Relaxed crystal structures

ScOsO4 (I41md), relaxed in r2SCAN:
{"group": "I4_1md", "cell": {"a": 6.62, "c": 6.253}, "sites": [["Os", "4a", 0, 0, 0], ["Sc", "4a", 0, 0, 0.4892], ["O", "8b", 0, 0.2999, 0.0108], ["O", "8b", 0, 0.3078, 0.4775]]}

ScOsO4 (I41md), relaxed in HSE06:
{"group": "I4_1md", "cell": {"a": 6.604, "c": 6.248}, "sites": [["Os", "4a", 0, 0, 0], ["Sc", "4a", 0, 0, 0.4887], ["O", "8b", 0, 0.3006, 0.0091], ["O", "8b", 0, 0.3086, 0.4752]]}

ScTcO4 (I41md), relaxed in r2SCAN:
{"group": "I4_1md", "cell": {"a": 6.635, "c": 6.227}, "sites": [["Tc", "4a", 0, 0, 0], ["Sc", "4a", 0, 0, 0.4887], ["O", "8b", 0, 0.2966, 0.005], ["O", "8b", 0, 0.3073, 0.4746]]}

ScOsO4 (P21/c), relaxed in r2SCAN:
{"group": "P2_1/c", "cell": {"a": 6.272, "b": 4.68, "c": 5.578, "beta": 123.2}, "sites": [["Os", "2a", 0, 0, 0], ["Sc", "2b", 0.5, 0, 0], ["O", "4e", 0.1356, 0.2898, 0.306], ["O", "4e", 0.6689, 0.321, 0.3021]]}

ScOsO4 (P-421m), relaxed in r2SCAN:
{"group": "P-42_1m", "cell": {"a": 4.683, "c": 6.238}, "sites": [["Os", "2c", 0, 0.5, 0.1186], ["Sc", "2c", 0, 0.5, 0.6178], ["O", "4e", 0.2964, 0.7964, 0.1105], ["O", "4e", 0.3093, 0.8093, 0.6465]]}

MnScO3 (Cc), relaxed in r2SCAN:
{"group": "Cc", "cell": {"a": 8.998, "b": 5.193, "c": 5.678, "beta": 125}, "sites": [["Mn", "4a", 0, 0.2498, 0], ["Sc", "4a", 0.2979, 0.2488, 0.8805], ["O", "4a", 0.9198, 0.4664, 0.2287], ["O", "4a", 0.0518, 0.9301, 0.186], ["O", "4a", 0.2509, 0.3837, 0.2079]]}

ScOsO4 (P21212), relaxed in r2SCAN:
{"group": "P2_12_12", "cell": {"a": 5.094, "b": 4.627, "c": 5.732}, "sites": [["Os", "2a", 0, 0, 0.8998], ["Sc", "2b", 0, 0.5, 0.4166], ["O", "4c", 0.18, 0.2636, 0.1176], ["O", "4c", 0.338, 0.7229, 0.3487]]}

PtScO4 (I41md), relaxed in r2SCAN:
{"group": "I4_1md", "cell": {"a": 6.576, "c": 6.386}, "sites": [["Pt", "4a", 0, 0, 0], ["Sc", "4a", 0, 0, 0.485], ["O", "8b", 0, 0.3013, 0.001], ["O", "8b", 0, 0.308, 0.4795]]}
